Relaxed structures from a DFT study of La on Al's site in a stack of amorphous Al2O3 between Mo(110) electrodes

They can include metastable forms and reference structures, such as a clean host or a free molecule. Learned potentials proposed many of the starting structures, and made any amorphous part.

A periodic cell (Al65LaMo80O99), relaxed in r2SCAN:
245
Lattice="10.3305 0 0 -0.961 10.8722 0 0.2817 -0.5914 27.2371" pbc="T T T"
Mo 1.296 0.776 0.006
Mo 8.975 1.46 0.043
Mo 3.679 2.853 0.046
Mo 8.771 4.234 0.009
Mo 0.854 6.192 0.032
Mo 8.586 6.901 0.04
Mo 5.5 10.598 0.03
Mo 6.143 5.001 0.071
Mo 2.53 1.874 2.14
Mo 4.933 3.94 2.143
Mo 2.306 4.583 2.146
Mo 7.075 8.695 2.108
Mo 4.42 9.387 2.132
Mo 1.807 10.022 2.125
Mo 7.824 0.546 2.173
Mo 5.15 1.229 2.156
Mo -0.092 2.562 2.174
Mo 7.573 3.22 2.19
Mo -0.309 5.229 2.171
Mo 7.348 5.987 2.183
Mo 4.677 6.652 2.176
Mo 2.041 7.282 2.152
Mo -0.592 7.974 2.178
Mo -0.82 10.703 2.181
Mo 3.98 0.204 4.377
Mo 1.342 0.845 4.399
Mo 9.021 1.534 4.42
Mo 6.388 2.231 4.381
Mo 3.734 2.905 4.375
Mo 1.099 3.554 4.362
Mo 8.788 4.261 4.404
Mo 6.152 4.938 4.392
Mo 3.503 5.617 4.363
Mo 0.856 6.29 4.361
Mo 8.537 6.993 4.36
Mo 5.895 7.677 4.388
Mo 3.25 8.36 4.384
Mo 0.626 9.015 4.386
Mo 8.296 9.702 4.416
Mo 5.67 10.378 4.37
Mo 0.15 -0.141 6.622
Mo 5.226 1.194 6.592
Mo 2.542 1.913 6.635
Mo -0.09 2.573 6.619
Mo 7.622 3.267 6.645
Mo 4.982 3.937 6.625
Mo 2.309 4.661 6.568
Mo -0.322 5.275 6.562
Mo 7.341 5.955 6.612
Mo 4.731 6.689 6.557
Mo 2.061 7.351 6.594
Mo -0.551 7.993 6.61
Mo 7.085 8.723 6.638
Mo 4.451 9.383 6.615
Mo 1.809 10.068 6.628
Mo 7.834 0.545 6.662
Mo 3.432 5.624 8.632
Mo 3.824 2.853 8.707
Mo 8.611 6.968 8.684
Mo 5.863 7.625 8.712
Mo 3.27 8.297 8.706
Mo 0.606 9.075 8.736
Mo 3.947 0.229 8.771
Mo 9.225 1.54 8.78
Mo 1.03 3.663 8.765
Mo 6.07 4.989 8.81
Mo 1.365 0.851 8.929
Mo 6.344 2.199 8.919
Mo 8.854 4.317 8.873
Mo 8.294 9.68 8.946
Mo 5.651 10.467 9.017
Mo 0.759 6.389 9.118
O 2.785 4.196 9.912
O 7.228 3.77 10.017
O 9.876 3.143 10.318
O 2.475 9.648 10.326
O 4.309 7.597 10.612
O 1.203 6.597 10.942
Al 4.204 9.332 11.004
Al 8.127 0.405 11.074
O 1.466 0.652 11.134
Al 8.193 7.426 11.132
Al 5.538 1.126 11.165
O 5.346 4.92 11.217
Al -0.727 10.196 11.164
La 2.483 2.776 11.658
Al 6.735 3.971 11.736
Al 5.135 6.535 11.687
O 8.146 2.026 11.947
O 3.983 0.952 11.981
Al 1.825 10.433 12.008
O 6.746 7.164 12.093
O 0.489 9.236 12.076
Al 9.432 3.272 12.228
O 8.305 4.699 12.224
Al 0.624 7.522 12.284
O 8.262 10.523 12.352
O 9.257 7.148 12.613
O 0.712 3.732 12.716
O 3.465 9.388 12.685
O 6.184 0.785 12.889
O 6.163 3.329 13.325
O 4.671 6.975 13.36
Al 7.417 1.944 13.643
O 3.158 3.862 13.617
Al 8.755 5.711 13.597
O 1.67 7.448 13.73
O 2.76 0.101 13.797
Al 4.635 0.409 13.809
Al 6.408 7.347 13.841
Al 3.369 8.072 13.884
Al 7.892 10.215 14.045
O 8.848 2.986 14.102
Al 4.715 3.589 14.329
Al 1.493 4.199 14.277
O 6.82 8.902 14.311
O -0.102 5.471 14.512
O 7.368 6.077 14.659
O 7.86 0.626 14.815
O 9.395 10.419 15.005
O 4.53 1.959 15.054
Al 1.773 -0.207 15.178
Al 0.997 6.658 15.198
O 4.293 10.29 15.199
O 0.89 3.015 15.372
O 5.061 4.983 15.381
O 2.242 5.455 15.458
O 3.696 7.784 15.603
Al 9.452 3.241 15.783
Al 3.787 6.046 16.022
O 1.606 9.288 15.95
Al 6.852 -0.247 16.062
Al 6.678 5.22 16.239
O 1.994 1.078 16.353
O 7.8 3.793 16.389
Al 3.668 1.541 16.567
Al 3.433 9.387 16.605
Al 9.738 -0.104 16.676
O 0.359 7.038 16.791
O 7.379 9.741 16.75
O 9.653 1.68 16.95
Al 1.312 2.649 17.14
O 6.719 1.126 17.255
O 0.137 4.105 17.333
O 6.551 6.68 17.332
O 4.218 0.206 17.511
Al 0.792 8.634 17.452
O 5.112 9.43 17.503
O -0.356 9.972 17.641
Al 6.859 2.836 17.747
O 3.141 2.872 17.654
O 5.812 4.241 17.734
O 3.938 6.172 17.716
Al 6.619 8.424 17.715
Al 0.362 5.676 18.001
O 2.563 8.626 18.119
Al 5.678 0.241 18.601
Al 9.483 1.904 18.726
Al 5.36 5.649 18.74
O 8.198 3.096 18.993
Al 3.219 7.155 18.999
O 0.831 2.306 19.074
O 1.703 6.154 19.063
O 9.343 0.248 19.234
O 5.578 2.117 19.215
Al 4.038 3.033 19.195
O 9.496 5.928 19.246
O 0.352 8.434 19.264
O 7.322 8.526 19.345
Al -0.571 9.951 19.486
Al 8.339 4.739 19.701
O 4.918 7.216 19.711
Al 2.162 9.614 19.659
O 3.985 4.663 19.834
O 3.719 10.277 19.931
O 6.898 0.226 20.025
O 6.697 5.349 20.032
O 1.878 -0.062 20.061
Al 0.808 7.027 20.368
Al 7.381 10.1 20.401
Al 1.619 1.631 20.501
O 3.284 2.168 20.624
Al 6.419 7.582 20.646
O 2.35 8.144 20.629
Al 6.539 1.831 20.864
O 9.026 9.811 21.183
O 9.021 4.528 21.371
Al 3.236 5.047 21.394
Al 4.724 10.065 21.367
O 8.133 1.909 21.526
O 6.262 9.147 21.488
O 5.698 3.293 21.576
O 1.916 6.128 21.724
O -0.358 7.436 21.67
Al 6.178 4.989 21.895
O 0.599 2.049 21.953
O 7.276 6.611 21.991
O 5.415 0.852 22.128
Al 9.333 2.931 22.119
O 4.62 5.878 22.129
Al 4.229 2.441 22.202
Al 8.975 6.119 22.157
Al 2.652 7.717 22.384
O 3.898 8.978 22.513
O 2.97 3.744 22.553
Al -0.45 9.059 22.599
O 1.398 -0.278 23.428
O 1.234 8.312 23.507
Al 0.712 1.329 23.649
O 6.165 4.724 23.745
O 8.408 8.883 23.657
O 9.289 3.49 23.791
Al 4.794 5.988 23.945
O 8.93 6.139 23.904
Al 5.517 0.728 24.042
O 4.413 2.19 23.981
O 5.86 7.419 24.032
O 5.778 10.251 23.978
O 9.327 0.962 24.054
O 3.34 7.147 24.085
Al 7.607 7.326 24.137
Al 2.396 3.95 24.241
Al 4.639 8.8 24.192
Al 7.508 10.3 24.231
O 1.186 5.304 24.451
O 6.747 1.976 24.702
O 1.511 2.498 24.703
Al 1.538 9.832 24.701
O 3.337 10.278 24.693
Al 5.491 3.425 24.836
O 3.917 4.67 24.898
Al 9.765 4.875 24.896
Al 1.682 7.03 24.88
Al 8.491 2.367 24.967
O 7.78 7.472 25.938
O 4.967 8.512 26.02
O 7.542 10.196 25.991
Mo 1.318 2.848 27.048
Mo 4.19 -0.318 27.066
Mo 6.599 1.747 27.139
Mo 3.79 5.034 27.101
Mo 0.903 8.433 27.131
Mo 6.128 7.084 27.188
Mo 3.504 7.649 27.22
Mo 8.634 8.991 27.208

A periodic cell (Al65LaMo80O99), relaxed in r2SCAN:
245
Lattice="10.3305 0 0 -0.961 10.8722 0 0.2817 -0.5914 27.2371" pbc="T T T"
Mo 1.261 0.744 0.015
Mo 8.942 1.436 0.049
Mo 8.742 4.211 0.021
Mo 0.823 6.168 0.038
Mo 8.546 6.875 0.046
Mo 5.472 10.58 0.034
Mo 3.643 2.824 0.054
Mo 6.111 4.978 0.082
Mo 2.485 1.836 2.142
Mo 7.026 8.663 2.114
Mo 4.376 9.35 2.137
Mo 1.766 9.985 2.133
Mo 7.779 0.513 2.178
Mo 5.105 1.195 2.166
Mo -0.133 2.526 2.183
Mo 7.528 3.189 2.195
Mo 4.886 3.909 2.152
Mo 2.26 4.553 2.159
Mo -0.352 5.196 2.175
Mo 7.302 5.96 2.192
Mo 4.63 6.62 2.186
Mo 1.997 7.252 2.16
Mo -0.635 7.947 2.187
Mo -0.861 10.667 2.188
Mo 3.927 0.156 4.381
Mo 1.296 0.801 4.407
Mo 8.971 1.502 4.427
Mo 6.339 2.188 4.389
Mo 3.686 2.86 4.377
Mo 1.053 3.517 4.362
Mo 8.737 4.228 4.412
Mo 6.092 4.903 4.404
Mo 3.445 5.58 4.384
Mo 0.805 6.255 4.386
Mo 8.48 6.956 4.364
Mo 5.833 7.644 4.395
Mo 3.196 8.318 4.404
Mo 0.577 8.972 4.409
Mo 8.241 9.668 4.42
Mo 5.612 10.341 4.384
Mo 5.178 1.136 6.598
Mo 2.496 1.838 6.619
Mo -0.135 2.523 6.63
Mo 4.932 3.877 6.62
Mo 2.26 4.578 6.582
Mo -0.368 5.225 6.572
Mo 7.269 5.918 6.603
Mo 4.657 6.631 6.602
Mo -0.635 7.973 6.617
Mo 7.019 8.682 6.635
Mo 4.394 9.329 6.635
Mo -0.882 10.704 6.627
Mo 7.786 0.503 6.671
Mo 7.577 3.221 6.652
Mo 2 7.291 6.65
Mo 1.748 9.986 6.656
Mo 8.5 6.902 8.642
Mo 3.789 2.748 8.68
Mo 3.37 5.42 8.686
Mo 3.922 0.101 8.787
Mo 9.193 1.509 8.842
Mo 1.012 3.575 8.803
Mo 5.971 4.944 8.832
Mo 5.771 7.575 8.752
Mo 3.194 8.216 8.824
Mo 0.482 9.039 8.778
Mo 1.405 0.842 8.937
Mo 6.357 2.135 8.931
Mo 8.762 4.29 8.859
Mo 0.714 6.335 8.903
Mo 8.272 9.659 8.983
Mo 5.682 10.432 8.952
O 7.148 3.77 10.03
O 1.831 5.119 10.071
O 9.859 3.175 10.292
O 1.333 7.809 10.33
O 4.346 7.698 10.722
O 3.004 10.51 10.901
Al 5.125 1.2 11.085
Al 8.248 7.753 11.065
O 1.428 1.103 11.182
Al 4.468 9.434 11.167
Al -0.778 10.585 11.163
Al 7.737 0.604 11.263
O 5.359 4.873 11.391
La 2.762 3.455 11.54
Al 5.268 6.557 11.681
Al 6.885 3.98 11.813
O 8.072 2.326 11.929
Al 0.793 7.992 12.047
Al 2.68 0.172 12.117
O 6.878 7.236 12.061
O 0.476 9.707 12.149
Al 9.561 3.386 12.232
O 8.431 4.823 12.227
O 9.132 -0.042 12.32
O 3.949 1.558 12.392
O 9.479 7.35 12.371
O 6.305 0.824 12.64
O 0.841 3.928 12.679
O 4.05 9.49 12.904
O 6.271 3.404 13.441
O 4.822 6.943 13.38
O 1.863 7.585 13.42
Al 8.931 5.973 13.458
Al 7.513 2.102 13.667
O 3.236 4.102 13.692
Al 4.826 0.4 13.816
Al 6.521 7.417 13.818
Al 3.542 8.1 13.806
O 3.004 -0.041 13.89
Al 7.922 10.359 13.994
O 9.042 2.99 14.078
O 6.97 8.975 14.237
Al 1.541 4.463 14.294
Al 4.776 3.662 14.372
O 0.045 5.755 14.405
O 7.534 6.181 14.597
O 7.85 0.737 14.778
O 10.384 -0.323 14.93
Al 1.815 -0.326 15.105
O 4.64 2.031 15.095
Al 1.066 7.061 15.143
O 4.454 10.428 15.315
O 1.032 3.182 15.373
O 5.157 5.085 15.398
O 2.286 5.771 15.422
O 3.811 7.94 15.568
O 1.239 8.903 15.695
Al 9.562 3.306 15.773
Al 3.877 6.176 15.987
Al 6.979 -0.103 16.113
Al 6.799 5.317 16.185
O 2.055 1.008 16.256
O 7.882 3.837 16.334
Al 3.719 1.522 16.514
Al 9.859 -0.059 16.633
Al 3.699 9.416 16.673
O 7.469 9.825 16.722
O 0.267 6.965 16.817
O 9.766 1.712 16.916
Al 1.366 2.635 17.103
O 6.823 1.2 17.32
O 6.683 6.772 17.264
O 0.152 4.068 17.364
Al 0.727 8.549 17.438
O 4.278 0.209 17.504
O 3.166 2.826 17.636
O 5.243 9.482 17.607
O -0.278 10 17.628
Al 6.944 2.924 17.715
O 5.916 4.32 17.726
O 4.025 6.266 17.689
Al 6.756 8.478 17.704
Al 0.416 5.65 17.976
O 2.553 8.677 18.005
Al 5.727 0.302 18.636
Al 9.536 1.936 18.702
Al 5.375 5.657 18.758
O 8.257 3.139 18.983
O 1.766 6.172 19.009
Al 3.247 7.205 18.979
O 0.88 2.303 19.08
O 9.373 0.277 19.223
O 5.585 2.141 19.234
Al 4.03 3.01 19.195
O 9.627 5.904 19.328
O 0.355 8.434 19.253
O 7.404 8.552 19.355
Al -0.551 9.963 19.482
Al 2.179 9.632 19.605
Al 8.39 4.763 19.727
O 4.953 7.227 19.718
O 4.011 4.658 19.801
O 3.738 10.289 19.912
O 6.746 5.395 20.042
O 1.9 -0.064 20.063
O 6.92 0.254 20.051
Al 0.787 6.988 20.315
Al 7.409 10.134 20.41
Al 1.626 1.624 20.52
O 3.289 2.171 20.635
Al 6.461 7.594 20.638
O 2.39 8.142 20.554
Al 6.543 1.854 20.883
O 9.048 9.842 21.186
O 9.018 4.538 21.41
Al 3.251 5.056 21.367
Al 4.733 10.073 21.361
O 8.137 1.927 21.539
O 6.279 9.16 21.475
O 5.706 3.315 21.59
O 1.921 6.135 21.68
O -0.345 7.448 21.657
Al 6.198 5.007 21.913
O 0.601 2.051 21.968
O 7.293 6.632 22.024
O 5.413 0.863 22.129
Al 9.339 2.938 22.138
O 4.628 5.879 22.119
Al 4.233 2.456 22.206
Al 8.999 6.136 22.179
Al 2.645 7.727 22.341
O 2.973 3.763 22.541
O 3.893 8.983 22.494
Al -0.447 9.062 22.598
O 1.389 -0.277 23.439
O 1.232 8.316 23.486
Al 0.7 1.325 23.665
O 8.402 8.877 23.652
O 9.28 3.481 23.815
O 6.159 4.735 23.762
Al 4.777 5.99 23.94
O 8.937 6.144 23.922
Al 5.5 0.727 24.042
O 4.397 2.194 23.982
O 5.84 7.423 24.033
O 5.761 10.247 23.977
O 9.312 0.952 24.065
O 3.323 7.145 24.059
Al 7.589 7.317 24.122
Al 2.386 3.951 24.227
Al 4.616 8.797 24.185
Al 7.493 10.287 24.233
O 1.172 5.3 24.434
O 6.726 1.973 24.707
O 1.504 2.502 24.707
Al 1.525 9.825 24.701
O 3.32 10.273 24.687
Al 5.475 3.429 24.844
O 3.9 4.671 24.899
Al 9.759 4.869 24.909
Al 1.671 7.024 24.858
Al 8.471 2.352 24.976
O 7.749 7.45 25.934
O 4.922 8.499 26.021
O 7.514 10.172 25.994
Mo 1.287 2.828 27.045
Mo 4.162 -0.344 27.07
Mo 6.568 1.724 27.146
Mo 3.758 5.013 27.106
Mo 0.87 8.402 27.131
Mo 6.096 7.068 27.189
Mo 3.474 7.621 27.224
Mo 8.602 8.96 27.208

A periodic cell (Al65LaMo80O99), relaxed in r2SCAN:
245
Lattice="10.3305 0 0 -0.961 10.8722 0 0.2817 -0.5914 27.2371" pbc="T T T"
Mo 1.28 0.744 0.015
Mo 8.757 4.207 0.015
Mo 0.839 6.167 0.036
Mo 8.565 6.872 0.044
Mo 5.488 10.573 0.039
Mo 8.956 1.431 0.05
Mo 3.66 2.826 0.057
Mo 6.125 4.975 0.084
Mo 2.506 1.834 2.145
Mo 7.049 8.655 2.121
Mo 4.397 9.346 2.142
Mo 1.785 9.979 2.136
Mo 7.802 0.507 2.183
Mo 5.126 1.189 2.167
Mo -0.115 2.522 2.18
Mo 7.546 3.183 2.196
Mo 4.908 3.903 2.152
Mo 2.279 4.547 2.158
Mo -0.334 5.19 2.176
Mo 7.32 5.953 2.194
Mo 4.649 6.615 2.186
Mo 2.016 7.242 2.164
Mo -0.615 7.934 2.183
Mo -0.841 10.661 2.187
Mo 3.949 0.153 4.39
Mo 1.318 0.791 4.406
Mo 8.996 1.484 4.424
Mo 6.357 2.19 4.39
Mo 3.704 2.859 4.39
Mo 1.075 3.507 4.365
Mo 8.761 4.215 4.406
Mo 6.116 4.9 4.403
Mo 3.474 5.572 4.376
Mo 0.83 6.245 4.378
Mo 8.509 6.944 4.369
Mo 5.858 7.635 4.403
Mo 3.221 8.311 4.4
Mo 0.6 8.967 4.402
Mo 8.271 9.65 4.425
Mo 5.633 10.335 4.39
Mo 5.176 1.137 6.605
Mo 2.51 1.858 6.633
Mo -0.114 2.513 6.616
Mo 7.59 3.209 6.638
Mo 4.941 3.891 6.639
Mo 2.272 4.606 6.598
Mo -0.349 5.207 6.563
Mo 7.301 5.907 6.607
Mo 4.683 6.655 6.598
Mo 2.028 7.291 6.611
Mo -0.582 7.931 6.629
Mo 7.057 8.672 6.64
Mo 4.414 9.329 6.638
Mo -0.838 10.665 6.638
Mo 7.803 0.479 6.66
Mo 1.78 10 6.655
Mo 3.794 2.833 8.718
Mo 3.382 5.543 8.692
Mo 8.553 6.905 8.655
Mo 5.823 7.572 8.739
Mo 3.95 0.198 8.784
Mo 9.197 1.489 8.782
Mo 1.004 3.559 8.803
Mo 6.017 4.971 8.845
Mo 3.179 8.22 8.805
Mo 0.612 8.998 8.78
Mo 1.37 0.766 8.918
Mo 6.368 2.174 8.875
Mo 8.826 4.252 8.854
Mo 8.266 9.622 8.983
Mo 5.641 10.421 8.971
Mo 0.716 6.275 9.113
O 7.202 3.76 9.987
O 2.738 4.103 9.987
O 9.812 3.042 10.306
O 4.463 7.729 10.636
O 1.058 6.407 10.916
Al 8.039 0.527 10.99
Al 5.496 1.103 11.036
O 2.04 8.839 10.977
O 3.924 0.293 11.14
O 1.36 0.665 11.133
Al 8.268 7.559 11.107
Al 3.869 9.382 11.108
O 5.42 4.941 11.194
Al 9.438 10.261 11.241
La 2.637 2.629 11.724
Al 5.244 6.571 11.664
Al 6.812 3.956 11.751
O 7.909 2.164 11.915
Al 1.58 10.382 11.981
O 6.859 7.163 12.086
Al 0.783 7.736 12.079
Al 9.45 3.221 12.235
O 8.394 4.693 12.2
O 9.08 -0.09 12.352
O 9.392 7.188 12.482
O 0.167 9.418 12.45
O 0.794 3.575 12.652
O 5.781 1.096 12.829
O 3.694 9.476 12.928
O 6.221 3.502 13.418
O 4.768 6.96 13.352
Al 8.847 5.812 13.473
O 2.85 0.342 13.632
O 3.208 3.826 13.614
O 1.753 7.492 13.616
Al 7.313 2.042 13.65
Al 6.502 7.372 13.823
Al 4.683 0.279 13.921
Al 3.454 8.022 13.888
Al 7.881 10.326 14.027
O 8.899 2.879 14.056
Al 1.52 4.196 14.207
O 6.93 8.928 14.265
Al 4.752 3.624 14.392
O -0.023 5.459 14.388
O 7.484 6.116 14.625
O 7.694 0.653 14.728
O 10.365 -0.282 14.962
Al 1.81 -0.079 15.061
Al 1.046 6.681 15.067
O 4.606 2.016 15.167
O 0.913 3.054 15.346
O 4.35 10.338 15.324
O 5.101 5.047 15.401
O 2.296 5.491 15.376
O 3.726 7.816 15.617
Al 9.476 3.25 15.729
O 1.653 9.414 15.861
Al 3.812 6.077 16.031
Al 6.884 -0.172 16.13
Al 6.742 5.282 16.2
O 2.044 1.143 16.301
O 7.83 3.814 16.332
Al 3.704 1.585 16.623
Al 3.472 9.421 16.634
Al 9.797 -0.049 16.659
O 0.422 7.09 16.681
O 7.422 9.807 16.721
O 9.671 1.724 16.933
Al 1.332 2.708 17.119
O 6.771 1.175 17.309
O 0.17 4.156 17.297
O 6.601 6.743 17.284
Al 0.829 8.691 17.366
O 4.23 0.239 17.57
O 5.16 9.478 17.552
O -0.303 10.026 17.606
O 3.144 2.908 17.692
Al 6.907 2.896 17.725
O 5.879 4.299 17.734
O 3.96 6.195 17.723
Al 6.668 8.468 17.697
Al 0.383 5.74 17.932
O 2.575 8.658 18.083
Al 5.702 0.28 18.642
Al 9.492 1.929 18.716
Al 5.368 5.665 18.751
O 8.233 3.151 18.969
O 1.713 6.19 19.018
Al 3.229 7.185 18.996
O 0.835 2.334 19.07
O 9.354 0.262 19.206
O 5.584 2.147 19.243
Al 4.038 3.042 19.231
O 9.516 5.978 19.192
O 0.356 8.453 19.199
O 7.353 8.545 19.337
Al -0.555 9.967 19.456
Al 2.181 9.65 19.633
Al 8.372 4.788 19.685
O 4.929 7.233 19.714
O 4.004 4.681 19.842
O 3.74 10.288 19.949
O 1.887 -0.042 20.041
O 6.726 5.401 20.044
O 6.918 0.253 20.056
Al 0.794 7.052 20.314
Al 7.399 10.111 20.392
Al 1.616 1.646 20.496
O 3.281 2.179 20.645
Al 6.444 7.584 20.637
O 2.344 8.169 20.598
Al 6.541 1.859 20.883
O 9.044 9.839 21.165
O 9.08 4.573 21.346
Al 3.245 5.065 21.4
Al 4.744 10.075 21.384
O 8.144 1.976 21.506
O 6.281 9.151 21.48
O 5.695 3.317 21.596
O -0.353 7.463 21.639
O 1.92 6.148 21.693
Al 6.186 5.009 21.915
O 0.603 2.061 21.953
O 7.294 6.625 22.02
O 5.422 0.868 22.142
Al 9.357 2.974 22.104
O 4.628 5.892 22.137
Al 4.228 2.457 22.218
Al 9.004 6.143 22.164
Al 2.641 7.734 22.363
O 3.899 8.981 22.508
O 2.972 3.765 22.562
Al -0.451 9.075 22.588
O 1.391 -0.272 23.427
O 1.227 8.317 23.497
Al 0.699 1.332 23.646
O 8.406 8.883 23.647
O 9.283 3.496 23.787
O 6.166 4.737 23.764
O 8.952 6.151 23.908
O 4.401 2.196 23.995
Al 4.786 5.997 23.954
O 5.852 7.427 24.039
O 5.767 10.25 23.98
Al 5.507 0.73 24.053
O 9.315 0.957 24.055
O 3.329 7.152 24.078
Al 7.601 7.32 24.122
Al 4.625 8.799 24.195
Al 7.5 10.292 24.234
Al 2.394 3.947 24.251
O 1.184 5.301 24.45
O 6.737 1.977 24.706
O 1.501 2.497 24.703
Al 1.526 9.831 24.701
O 3.326 10.274 24.694
Al 5.487 3.431 24.848
O 3.912 4.675 24.907
Al 9.765 4.872 24.902
Al 1.674 7.029 24.87
Al 8.483 2.364 24.96
O 7.766 7.446 25.935
O 4.942 8.497 26.027
O 7.53 10.171 25.993
Mo 1.303 2.819 27.048
Mo 4.177 -0.347 27.073
Mo 6.586 1.719 27.149
Mo 3.776 5.009 27.107
Mo 0.887 8.403 27.135
Mo 6.114 7.06 27.19
Mo 3.492 7.62 27.229
Mo 8.619 8.96 27.211
